Relaxed point defects in Ti4GeN2 (Cmcm)

Each is one defect in a periodic cell, named by the atoms that it adds and removes. Nearby atoms may have rearranged, and its site needn't be the most stable one. Unless it was free, the lattice is the bulk crystal's, which may come from another functional.

One interstitial N atom (Ge10N21Ti40), relaxed in r2SCAN with the lattice free:
71
Lattice="7.945 -5.1267 0 7.945 5.1267 0 0 0 10.6957" pbc="T T T"
Ti 6.364 0 0.011
Ti 15.886 0 0.011
Ti 3.18 0 0.12
N 4.776 -1.387 0.654
N 7.955 -1.376 0.653
N 11.125 -1.344 0.705
N 9.529 3.739 0.654
N 6.35 3.751 0.653
Ti 6.374 -2.655 1.108
Ti 9.548 -2.644 1.139
Ti 4.757 2.483 1.139
Ti 7.932 2.472 1.108
Ti 11.125 2.457 1.11
Ge 7.956 -4.013 2.671
Ti 1.582 -0.885 2.671
Ti 4.778 -0.885 2.671
Ti 7.949 -0.855 2.671
Ti 14.302 -0.855 2.671
Ti 11.125 -0.787 2.671
Ge 3.18 1.08 2.671
Ge 6.349 1.114 2.671
Ge 9.516 1.142 2.671
Ge 12.734 1.142 2.671
Ti 6.374 -2.655 4.233
Ti 9.548 -2.644 4.202
Ti 4.757 2.483 4.202
Ti 7.932 2.472 4.233
Ti 11.125 2.457 4.231
N 11.125 -1.344 4.637
N 4.776 -1.387 4.687
N 7.955 -1.376 4.688
N 9.529 3.739 4.687
N 6.35 3.751 4.688
Ti 3.18 0 5.221
Ti 6.364 0 5.33
Ti 9.525 0.016 5.344
Ti 12.725 0.016 5.344
Ti 15.886 0 5.33
N 9.522 -3.78 5.944
N 4.783 1.346 5.944
N 6.377 -3.748 5.991
N 7.929 1.378 5.991
N 11.125 1.378 5.993
Ti 4.788 -2.471 6.441
Ti 7.992 -2.475 6.443
Ti 11.125 -2.453 6.409
Ti 6.313 2.651 6.443
Ti 9.517 2.655 6.441
Ge 3.18 -1.231 8.018
Ge 6.415 -1.178 8.018
Ge 9.492 -1.031 8.018
Ge 12.758 -1.031 8.018
Ti 1.584 0.768 8.018
Ti 4.777 0.768 8.018
Ti 7.913 0.914 8.018
Ti 11.125 0.895 8.018
Ti 14.338 0.914 8.018
N 3.18 1.709 8.018
Ge 7.89 3.948 8.018
Ti 4.788 -2.471 9.596
Ti 7.992 -2.475 9.593
Ti 11.125 -2.453 9.628
Ti 6.313 2.651 9.593
Ti 9.517 2.655 9.596
N 6.377 -3.748 10.046
N 7.929 1.378 10.046
N 11.125 1.378 10.044
N 9.522 -3.78 10.093
N 4.783 1.346 10.093
Ti 9.525 0.016 10.693
Ti 12.725 0.016 10.693
